Relaxed structures from a DFT study of Be on Si's site in SiC (F-43m)

They can include metastable forms and reference structures, such as a clean host or a free molecule. Learned potentials proposed many of the starting structures, and made any amorphous part.

A periodic cell (BeC128Si127, charge -1, net moment 1 μB), relaxed in HSE06:
256
Lattice="-8.6976 8.6976 8.6976 8.6976 -8.6976 8.6976 8.6976 8.6976 -8.6976" pbc="T T T"
C 7.612 7.612 -7.605
C 7.614 5.434 -5.434
C 5.434 7.614 -5.434
C 9.783 7.605 -5.435
C 7.605 9.783 -5.435
Si 8.695 4.351 -4.352
Si 6.524 6.524 -4.357
Si 10.868 6.521 -4.351
Si 4.351 8.696 -4.352
Si 6.521 10.869 -4.351
Si 4.348 4.348 -4.349
C 3.261 3.262 -3.263
C 7.611 3.26 -3.261
C 11.959 3.261 -3.261
C 5.436 5.436 -3.262
C 9.785 5.434 -3.26
C 3.26 7.611 -3.261
C 7.611 7.611 -3.263
C 5.434 9.785 -3.26
C 3.261 11.959 -3.261
Si 8.697 2.174 -2.175
Si 13.052 2.174 -2.173
Si 6.523 4.349 -2.177
Si 10.872 4.348 -2.175
Si 4.349 6.523 -2.177
Si 8.697 6.524 -2.177
Si 2.174 8.698 -2.175
Si 6.523 8.697 -2.177
Si 4.348 10.873 -2.175
Si 2.174 13.052 -2.173
C 7.61 1.087 -1.087
C 11.96 1.087 -1.087
C 5.436 3.261 -1.089
C 9.785 3.261 -1.087
C 3.261 5.437 -1.089
C 7.61 5.436 -1.088
C 1.087 7.61 -1.087
C 5.436 7.611 -1.088
C 3.261 9.785 -1.087
C 1.087 11.96 -1.087
Si 4.342 0 0
Si 8.698 0 0
Si 13.055 0 0
Si 15.24 2.147 -0.016
Si 2.178 2.178 -0.023
Si 6.522 2.174 0
Si 10.875 2.174 0
Si -0.001 4.342 0
Si 8.698 4.349 0
Si 4.352 4.352 -0.003
Si 2.174 6.522 0
Si 6.524 6.525 0
Si 0 8.698 0
Si 4.349 8.698 0
Si 2.173 10.875 0
Si 0 13.055 0
Si 2.147 15.24 -0.016
C 7.61 -1.087 1.087
C 11.96 -1.087 1.087
C 5.435 1.087 1.087
C 9.785 1.087 1.087
C 14.133 1.087 1.087
C 3.268 3.268 1.086
C 7.61 3.262 1.087
C 11.959 3.261 1.088
C 1.087 5.435 1.087
C 5.438 5.438 1.087
C 9.784 5.436 1.088
C -1.087 7.61 1.087
C 3.261 7.61 1.087
C 7.611 7.611 1.088
C 1.087 9.785 1.087
C 5.436 9.784 1.088
C -1.087 11.96 1.087
C 3.261 11.959 1.088
C 1.087 14.134 1.087
C 1.182 1.183 1.183
Si 15.24 -0.016 2.147
Si -0.016 15.24 2.147
Si 8.697 -2.175 2.174
Si 13.052 -2.173 2.174
Si 2.178 -0.023 2.178
Si 6.522 0 2.174
Si 10.875 0 2.174
Si -0.023 2.178 2.178
Si 4.348 2.173 2.173
Si 8.698 2.174 2.174
Si 13.052 2.17 2.17
Si 2.173 4.348 2.173
Si 10.873 4.348 2.175
Si 6.524 4.35 2.176
Si -0.001 6.522 2.174
Si 4.35 6.524 2.176
Si 8.698 6.524 2.177
Si -2.175 8.698 2.174
Si 2.174 8.698 2.174
Si 6.524 8.698 2.177
Si -0.001 10.875 2.174
Si 4.348 10.873 2.175
Si -2.173 13.052 2.174
Si 2.169 13.052 2.17
C 3.261 -3.263 3.262
C 7.611 -3.261 3.26
C 11.959 -3.261 3.261
C 5.436 -1.089 3.262
C 9.785 -1.087 3.261
C 3.267 1.086 3.268
C 7.61 1.087 3.262
C 11.959 1.088 3.262
C -3.263 3.262 3.262
C 1.086 3.268 3.268
C 5.436 3.262 3.262
C 9.784 3.261 3.261
C -1.089 5.437 3.262
C 3.262 5.436 3.262
C 7.61 5.436 3.262
C -3.261 7.611 3.26
C 1.087 7.61 3.262
C 5.436 7.61 3.262
C -1.087 9.785 3.261
C 3.261 9.784 3.261
C -3.262 11.959 3.261
C 1.088 11.959 3.262
Si 4.348 -4.349 4.348
Si 6.523 -2.177 4.349
Si 10.872 -2.175 4.348
Si -0.001 0 4.342
Si 8.698 0 4.349
Si 2.173 2.173 4.348
Si 10.873 2.175 4.348
Si -4.35 4.348 4.348
Si -2.177 6.523 4.349
Si 0 8.698 4.349
Si -2.175 10.873 4.348
Si 2.175 10.873 4.348
Si 8.695 -4.352 4.351
Si 4.352 -0.004 4.352
Si 6.524 2.176 4.35
Si -0.004 4.352 4.352
Si 4.35 4.351 4.351
Si 8.699 4.352 4.352
Si 2.176 6.524 4.35
Si 6.528 6.528 4.356
Si -4.352 8.696 4.351
Si 4.352 8.699 4.352
C 7.614 -5.434 5.434
C 5.436 -3.262 5.436
C 9.785 -3.261 5.435
C 3.261 -1.089 5.437
C 7.61 -1.088 5.436
C 1.086 1.087 5.435
C 5.438 1.087 5.438
C 9.784 1.087 5.436
C -1.089 3.261 5.437
C 3.262 3.262 5.436
C 7.61 3.262 5.437
C -3.262 5.436 5.436
C 1.087 5.438 5.438
C 5.437 5.437 5.437
C 9.783 5.434 5.434
C -5.435 7.614 5.434
C -1.088 7.611 5.436
C 3.262 7.61 5.437
C 7.611 7.611 5.439
C -3.261 9.785 5.435
C 1.087 9.784 5.436
C 5.434 9.783 5.434
Si 6.524 -4.357 6.524
Si 10.868 -4.351 6.521
Si 4.349 -2.177 6.523
Si 8.697 -2.177 6.524
Si 2.174 0 6.522
Si 6.524 -0.001 6.525
Si -0.001 2.174 6.522
Si 4.35 2.176 6.524
Si 8.698 2.177 6.524
Si -2.177 4.349 6.523
Si 2.176 4.35 6.524
Si 6.528 4.356 6.528
Si -4.357 6.524 6.524
Si -0.001 6.525 6.525
Si 4.356 6.528 6.528
Si 8.713 6.544 6.544
Si -2.177 8.697 6.524
Si 2.177 8.698 6.524
Si 6.544 8.713 6.544
Si -4.352 10.869 6.521
C 7.612 -7.605 7.612
C 5.434 -5.434 7.614
C 9.783 -5.435 7.605
C 3.26 -3.261 7.612
C 7.61 -3.263 7.611
C 1.087 -1.087 7.61
C 5.436 -1.088 7.611
C -1.087 1.087 7.61
C 3.261 1.087 7.61
C 7.611 1.087 7.611
C -3.261 3.26 7.612
C 1.087 3.262 7.61
C 5.436 3.262 7.61
C -5.434 5.434 7.614
C -1.088 5.436 7.611
C 3.262 5.436 7.61
C 7.611 5.439 7.611
C -7.605 7.612 7.612
C -3.263 7.611 7.611
C 1.087 7.611 7.611
C 5.438 7.611 7.611
C -5.435 9.783 7.605
Be 8.556 8.556 8.556
Si 4.351 -4.352 8.696
Si 2.174 -2.175 8.698
Si 6.523 -2.177 8.697
Si 0 0 8.698
Si 4.349 0 8.698
Si -2.175 2.174 8.698
Si 2.174 2.174 8.698
Si 6.524 2.177 8.698
Si 0 4.349 8.698
Si -4.352 4.351 8.696
Si 4.352 4.352 8.7
Si -2.177 6.524 8.697
Si 2.177 6.524 8.698
Si 6.544 6.544 8.713
C 7.605 -5.435 9.783
C 5.434 -3.261 9.785
C 3.261 -1.087 9.785
C 1.087 1.087 9.785
C 5.436 1.087 9.784
C -1.087 3.261 9.785
C 3.261 3.261 9.784
C -3.261 5.434 9.785
C 1.087 5.436 9.784
C 5.434 5.434 9.783
C -5.435 7.605 9.783
Si 6.521 -4.351 10.869
Si 4.348 -2.175 10.873
Si 2.173 0 10.875
Si -0.001 2.174 10.875
Si 4.348 2.175 10.873
Si -2.175 4.348 10.873
Si 2.175 4.348 10.873
Si -4.352 6.521 10.869
C 3.261 -3.261 11.959
C 1.087 -1.087 11.96
C -1.087 1.087 11.96
C 3.261 1.088 11.959
C -3.262 3.261 11.959
C 1.088 3.261 11.959
Si 2.174 -2.173 13.052
Si 0 0 13.055
Si -2.173 2.174 13.052
Si 2.169 2.17 13.052
C 1.087 1.087 14.134
Si 2.147 -0.016 15.24
Si -0.016 2.147 15.24

A periodic cell (BeC128Si127, charge -2), relaxed in HSE06:
256
Lattice="-8.6976 8.6976 8.6976 8.6976 -8.6976 8.6976 8.6976 8.6976 -8.6976" pbc="T T T"
C 7.61 7.609 -7.61
Si 6.523 8.693 -6.524
C 5.435 7.61 -5.435
C 9.784 7.609 -5.436
Si 6.529 6.512 -4.356
Si 13.037 4.348 -4.349
Si 10.871 6.514 -4.349
Si 4.349 8.695 -4.348
Si 8.697 8.693 -4.35
Si 4.346 13.047 -4.346
C 3.261 3.262 -3.262
C 11.962 3.258 -3.258
C 5.436 5.435 -3.262
C 9.78 5.44 -3.258
C 3.261 7.61 -3.262
C 7.609 7.61 -3.262
C 5.437 9.786 -3.263
C 3.26 11.96 -3.261
Si 13.042 2.177 -2.178
Si 2.176 4.349 -2.176
Si 6.529 4.342 -2.185
Si 10.871 4.348 -2.183
Si 4.35 6.521 -2.176
Si 8.7 6.519 -2.178
Si 2.173 8.698 -2.165
Si 6.522 8.695 -2.176
Si 4.344 10.869 -2.171
Si 2.166 13.039 -2.163
C 3.259 1.088 -1.085
C 7.61 1.087 -1.088
C 11.958 1.087 -1.088
C 1.086 3.262 -1.087
C 5.435 3.262 -1.087
C 9.784 3.261 -1.088
C 3.261 5.435 -1.088
C 7.609 5.436 -1.087
C 5.436 7.61 -1.088
C 3.265 9.788 -1.091
C 1.086 11.959 -1.085
C 3.26 14.133 -1.086
Si 2.173 2.174 0
Si 6.523 2.174 -0.004
Si 10.87 2.175 -0.004
Si 4.349 4.349 -0.002
Si 8.697 4.348 -0.004
Si 0 4.353 0.001
Si 2.173 6.532 0.001
Si 6.522 6.522 -0.002
Si 0.02 8.728 0.031
Si 4.339 8.698 0.001
Si 2.143 10.851 0.031
Si 6.518 10.871 0.001
Si -0.022 13.016 0.031
Si 4.337 13.039 0.007
Si 2.166 15.21 0.007
Si -0.002 17.391 0.001
C 3.26 -1.088 1.087
C 7.61 -1.087 1.087
C 11.956 -1.085 1.088
C 1.086 1.087 1.088
C 5.435 1.087 1.087
C 9.783 1.088 1.087
C 14.133 1.087 1.088
C -1.088 3.262 1.088
C 3.26 3.262 1.088
C 7.61 3.261 1.087
C 11.958 3.261 1.087
C 1.086 5.437 1.087
C 5.437 5.434 1.088
C 9.784 5.436 1.087
C -1.088 7.613 1.088
C 3.265 7.606 1.091
C 7.609 7.61 1.088
C 1.095 9.776 1.079
C 5.434 9.785 1.087
C 3.258 11.959 1.088
C 1.086 14.131 1.088
Si 4.344 -2.178 2.178
Si 8.697 -2.175 2.175
Si 2.172 -0.005 2.175
Si 6.523 0 2.175
Si 10.871 0 2.174
Si -0.001 2.174 2.175
Si 4.348 2.174 2.175
Si 8.697 2.174 2.175
Si 13.045 2.174 2.175
Si 6.523 4.348 2.174
Si 10.871 4.348 2.175
Si -2.174 4.353 2.175
Si 2.172 4.353 2.174
Si -0.001 6.538 2.175
Si 4.344 6.527 2.171
Si 8.697 6.523 2.175
Si -2.145 8.728 2.195
Si 2.143 8.728 2.154
Si 6.518 8.699 2.174
Be -0.001 10.872 2.175
Si 4.333 10.872 2.175
Si -2.145 13.016 2.154
Si 2.143 13.016 2.195
Si -0.001 15.206 2.175
C 3.265 -3.258 3.258
C 7.609 -3.262 3.261
C 11.959 -3.262 3.262
C 5.437 -1.085 3.261
C 9.784 -1.087 3.262
C -1.088 1.087 3.261
C 3.261 1.087 3.261
C 7.61 1.088 3.262
C 11.958 1.087 3.262
C -3.263 3.262 3.261
C 1.086 3.262 3.261
C 5.435 3.261 3.262
C 9.783 3.261 3.262
C -1.088 5.437 3.262
C 3.26 5.436 3.262
C 7.61 5.436 3.262
C 11.956 5.434 3.261
C 1.086 7.613 3.261
C 5.435 7.611 3.262
C -1.097 9.776 3.27
C 3.258 9.785 3.261
C -3.26 11.959 3.261
C 1.095 11.968 3.27
C 5.434 11.959 3.262
C -1.088 14.131 3.261
Si 8.697 -4.349 4.349
Si 10.873 -2.176 4.349
Si -2.175 2.174 4.349
Si 2.173 2.175 4.349
Si -0.002 4.353 4.348
Si 4.346 4.351 4.349
Si -2.175 6.532 4.349
Si 2.166 6.534 4.342
Si 6.52 6.525 4.349
Si -4.341 8.698 4.349
Si -0.022 8.728 4.318
Si 4.337 8.705 4.342
Si -2.145 10.851 4.318
Si 2.143 10.892 4.318
Si 6.518 10.873 4.348
Si -4.339 13.039 4.342
Si 0.02 13.016 4.318
Si 6.522 -2.173 4.351
Si 4.349 0 4.351
Si 8.697 0.001 4.354
Si 6.523 2.175 4.354
Si 10.87 2.173 4.354
Si 8.696 4.348 4.354
Si 10.871 6.522 4.351
C 7.609 -5.436 5.436
C 5.436 -3.261 5.437
C 9.783 -3.264 5.434
C 3.261 -1.087 5.437
C 7.609 -1.087 5.437
C 1.086 1.087 5.436
C 5.435 1.087 5.437
C 9.784 1.087 5.437
C -1.088 3.262 5.436
C 3.259 3.261 5.434
C 7.61 3.261 5.437
C -3.263 5.435 5.437
C 1.087 5.436 5.436
C 5.435 5.436 5.436
C 9.784 5.436 5.437
C -5.438 7.61 5.437
C -1.085 7.606 5.44
C 3.26 7.611 5.435
C 7.61 7.612 5.434
C -3.267 9.788 5.44
C 1.086 9.785 5.434
C 5.435 9.784 5.436
C -1.088 11.959 5.434
Si 8.697 -6.523 6.523
Si 6.522 -4.347 6.525
Si 4.35 -2.172 6.526
Si 8.7 -2.171 6.527
Si 2.176 0 6.525
Si 6.529 0.007 6.534
Si -0.001 2.174 6.523
Si 4.352 2.177 6.527
Si 8.697 2.174 6.538
Si -2.178 4.349 6.525
Si 6.523 4.348 6.532
Si 2.174 4.351 6.522
Si -4.352 6.521 6.526
Si -0.004 6.527 6.52
Si 4.346 6.525 6.521
Si 8.693 6.519 6.527
Si -6.524 8.695 6.525
Si -2.175 8.698 6.515
Si 2.166 8.705 6.513
Si 6.52 8.697 6.522
Si -4.346 10.869 6.52
Si -0.001 10.872 6.509
C 7.61 -7.611 7.611
C 5.437 -5.437 7.612
C 3.261 -3.261 7.611
C 7.609 -3.261 7.611
C 1.085 -1.085 7.612
C 5.436 -1.086 7.611
C 9.78 -1.091 7.607
C -1.089 1.087 7.611
C 3.261 1.087 7.611
C 7.61 1.087 7.613
C -3.263 3.262 7.611
C 1.087 3.261 7.611
C 5.431 3.258 7.607
C -1.087 5.434 7.612
C 3.26 5.436 7.61
C 7.613 5.44 7.607
C -7.611 7.61 7.611
C -3.263 7.61 7.611
C 1.087 7.611 7.61
C 5.435 7.611 7.61
Si 6.523 -6.523 8.698
Si 4.349 -4.347 8.697
Si 2.176 -2.173 8.697
Si 6.529 -2.164 8.705
Si -0.001 0 8.698
Si 4.359 0.007 8.705
Si 2.178 2.175 8.699
Si 6.553 2.195 8.728
Si -0.001 4.348 8.698
Si 4.357 4.348 8.698
Si -2.178 6.522 8.697
Si 2.174 6.525 8.695
Si 6.523 6.514 8.698
Si -4.351 8.695 8.697
Si -0.002 8.699 8.693
Si 4.346 8.697 8.695
C 5.435 -3.261 9.784
C 3.261 -1.087 9.784
C 1.086 1.088 9.786
C 5.437 1.087 9.785
C -1.088 3.261 9.786
C 3.262 3.261 9.785
C 7.601 3.27 9.777
C -3.263 5.436 9.784
C 1.087 5.436 9.785
C 5.431 5.44 9.789
Si 4.352 -2.171 10.875
Si 2.178 0.001 10.873
Si -0.001 2.174 10.872
Si 4.362 2.174 10.872
Si -2.18 4.348 10.873
Si 2.178 4.348 10.871
Si 4.352 6.519 10.869
C 1.087 -1.087 11.959
C 5.431 -1.091 11.956
C -1.088 1.088 11.959
C 3.262 1.087 11.959
C 1.086 3.261 11.959
Si -0.001 0 13.046
Si 2.178 2.174 13.046
C 1.087 1.087 14.134

A periodic cell (BeC128Si127, net moment 2 μB), relaxed in DD-r2SCAN (15.3% exact exchange):
256
Lattice="-8.6887 8.6887 8.6887 8.6887 -8.6887 8.6887 8.6887 8.6887 -8.6887" pbc="T T T"
C 7.617 7.594 -7.593
Si 8.68 6.523 -6.522
Si 6.533 8.683 -6.529
C 7.605 5.425 -5.425
C 11.946 5.428 -5.428
C 5.433 7.604 -5.431
C 9.772 7.596 -5.423
C 7.598 9.775 -5.425
Si 4.344 4.346 -4.346
Si 8.687 4.343 -4.342
Si 13.033 4.342 -4.342
Si 6.518 6.515 -4.346
Si 10.859 6.512 -4.34
Si 4.346 8.689 -4.347
Si 6.513 10.861 -4.342
Si 4.342 13.033 -4.344
C 7.602 3.256 -3.256
C 11.947 3.257 -3.256
C 5.43 5.431 -3.258
C 9.774 5.427 -3.254
C 3.258 7.604 -3.259
C 7.602 7.602 -3.257
C 5.429 9.775 -3.256
C 3.256 11.947 -3.258
Si 4.345 2.176 -2.176
Si 8.688 2.171 -2.17
Si 13.037 2.171 -2.17
Si 6.516 4.345 -2.173
Si 10.861 4.342 -2.17
Si 4.344 6.518 -2.174
Si 8.688 6.516 -2.172
Si 2.172 8.689 -2.173
Si 6.516 8.689 -2.172
Si 4.342 10.86 -2.171
C 3.257 1.09 -1.089
C 7.6 1.085 -1.085
C 11.949 1.085 -1.085
C 5.429 3.259 -1.087
C 9.774 3.256 -1.084
C 3.257 5.432 -1.088
C 7.601 5.43 -1.085
C 1.085 7.603 -1.086
C 5.429 7.603 -1.086
C 3.257 9.775 -1.085
C 1.084 11.946 -1.086
C 5.428 11.947 -1.085
C 3.256 14.117 -1.085
Si 4.339 0 0
Si 8.688 0 0
Si 13.039 0 0
Be 17.156 0 0.001
Si 2.167 2.179 -0.024
Si 6.514 2.172 0
Si 10.862 2.171 0
Si -0.001 4.345 0
Si 4.344 4.347 -0.005
Si 8.688 4.343 0
Si 2.171 6.517 0
Si 6.516 6.517 -0.001
Si 10.86 6.515 0.001
Si -0.001 8.689 0
Si 4.343 8.689 0
Si 2.171 10.86 0.001
Si -0.001 13.032 0.001
Si 4.344 13.03 0.005
Si 2.167 15.198 0.024
C 3.257 -1.09 1.09
C 7.6 -1.085 1.086
C 11.949 -1.085 1.086
C 5.426 1.085 1.086
C 9.774 1.086 1.086
C 14.125 1.085 1.085
C 3.256 3.261 1.086
C 7.6 3.257 1.086
C 11.948 3.257 1.087
C 1.084 5.432 1.087
C 5.428 5.43 1.086
C 9.774 5.429 1.086
C -1.087 7.603 1.087
C 3.257 7.603 1.086
C 7.601 7.602 1.086
C 1.085 9.774 1.087
C 5.429 9.774 1.087
C -1.087 11.946 1.087
C 3.257 11.945 1.089
C 1.083 14.112 1.093
C 1.15 1.157 1.157
Si 4.345 -2.176 2.177
Si 8.688 -2.171 2.171
Si 13.037 -2.171 2.171
Si 2.167 -0.024 2.18
Si 6.514 -0.001 2.172
Si 10.862 0 2.171
Si -0.025 2.18 2.181
Si 4.34 2.17 2.171
Si 8.687 2.17 2.171
Si 13.037 2.169 2.17
Si 2.168 4.346 2.171
Si 6.514 4.343 2.171
Si 10.861 4.343 2.171
Si -0.002 6.517 2.174
Si 4.342 6.517 2.172
Si 8.687 6.515 2.172
Si -2.173 8.69 2.172
Si 2.172 8.689 2.174
Si 6.516 8.689 2.173
Si -0.001 10.861 2.173
Si 4.344 10.86 2.175
Si -2.171 13.036 2.174
Si 2.17 13.029 2.177
C 7.602 -3.256 3.256
C 11.947 -3.257 3.257
C 5.429 -1.087 3.259
C 9.774 -1.085 3.257
C 3.256 1.086 3.261
C 7.6 1.085 3.258
C 11.948 1.086 3.257
C -3.26 3.259 3.26
C 1.085 3.263 3.264
C 5.427 3.257 3.257
C 9.774 3.257 3.257
C -1.089 5.432 3.26
C 3.256 5.43 3.259
C 7.599 5.429 3.257
C -3.261 7.603 3.259
C 1.085 7.603 3.26
C 5.428 7.602 3.257
C 9.773 7.603 3.257
C -1.087 9.774 3.259
C 3.258 9.774 3.26
C -3.259 11.947 3.258
C 1.085 11.944 3.262
Si 8.687 -4.343 4.343
Si 6.516 -2.173 4.345
Si 10.861 -2.171 4.342
Si -0.001 0 4.346
Si 4.344 -0.005 4.348
Si 8.688 0 4.344
Si 2.168 2.171 4.346
Si 6.514 2.17 4.343
Si 10.861 2.171 4.343
Si -0.006 4.349 4.349
Si 4.342 4.344 4.344
Si 8.683 4.34 4.34
Si -2.175 6.518 4.346
Si 2.172 6.518 4.346
Si 6.513 6.516 4.343
Si 10.857 6.518 4.343
Si -0.001 8.689 4.346
Si 4.346 8.689 4.348
Si -2.172 10.862 4.344
Si 2.172 10.859 4.347
C 7.605 -5.425 5.426
C 11.946 -5.428 5.429
C 5.43 -3.258 5.431
C 9.774 -3.255 5.428
C 3.257 -1.088 5.433
C 7.601 -1.086 5.43
C 1.084 1.086 5.432
C 5.428 1.085 5.431
C 9.774 1.086 5.43
C -1.089 3.26 5.433
C 3.256 3.258 5.431
C 7.599 3.256 5.43
C -3.262 5.432 5.432
C 1.085 5.432 5.432
C 5.429 5.43 5.43
C 9.774 5.425 5.426
C -1.088 7.603 5.432
C 3.259 7.602 5.432
C 7.598 7.602 5.426
C -3.26 9.776 5.43
C 1.086 9.773 5.433
C 5.433 9.774 5.432
Si 8.68 -6.523 6.523
Si 6.518 -4.347 6.516
Si 10.859 -4.34 6.512
Si 4.344 -2.174 6.518
Si 8.688 -2.172 6.516
Si 2.171 -0.001 6.518
Si 6.515 -0.001 6.517
Si -0.002 2.173 6.518
Si 4.342 2.171 6.517
Si 8.687 2.171 6.516
Si -2.175 4.346 6.519
Si 2.172 4.346 6.518
Si 6.513 4.342 6.517
Si 10.857 4.343 6.518
Si -4.349 6.518 6.519
Si -0.002 6.518 6.519
Si 4.349 6.519 6.52
Si 8.664 6.508 6.509
Si -2.175 8.689 6.518
Si 2.174 8.689 6.518
Si 6.533 8.694 6.53
C 9.839 7.532 7.533
C 7.617 -7.594 7.594
C 5.433 -5.431 7.604
C 9.772 -5.424 7.596
C 3.258 -3.26 7.604
C 7.602 -3.258 7.603
C 1.085 -1.087 7.603
C 5.429 -1.086 7.603
C -1.087 1.086 7.603
C 3.257 1.086 7.603
C 7.601 1.086 7.603
C 1.085 3.259 7.603
C 5.428 3.257 7.603
C -1.088 5.432 7.604
C 3.259 5.432 7.603
C 7.598 5.426 7.603
C -3.263 7.604 7.604
C 1.086 7.603 7.604
C 5.437 7.604 7.604
Si 6.533 -6.53 8.683
Si 4.346 -4.347 8.689
Si 6.516 -2.172 8.689
Si -0.001 0 8.689
Si 4.343 0 8.689
Si -2.173 2.172 8.69
Si 2.172 2.173 8.689
Si 6.516 2.172 8.689
Si -0.001 4.346 8.69
Si 4.346 4.347 8.689
Si -2.175 6.517 8.69
Si 2.174 6.518 8.689
Si 6.533 6.53 8.695
C 7.598 -5.426 9.776
C 5.428 -3.257 9.776
C 3.257 -1.086 9.775
C 1.085 1.087 9.775
C 5.429 1.086 9.775
C -1.087 3.259 9.775
C 3.258 3.26 9.774
C -3.26 5.43 9.776
C 1.086 5.432 9.774
C 5.433 5.431 9.774
Si 6.513 -4.342 10.861
Si 4.342 -2.172 10.861
Si 2.171 0.001 10.86
Si -0.001 2.173 10.861
Si 4.344 2.174 10.86
Si -2.172 4.344 10.862
Si 2.172 4.347 10.86
C 3.256 -3.258 11.948
C -1.087 1.086 11.947
C 3.257 1.088 11.946
C -3.259 3.258 11.947
C 1.085 3.261 11.944
Si -0.001 0 13.033
Si 4.344 0.005 13.031
Si -2.171 2.173 13.036
Si 2.17 2.177 13.029
C 3.256 -1.086 14.117
C 1.083 1.093 14.113
Si 2.167 0.024 15.199
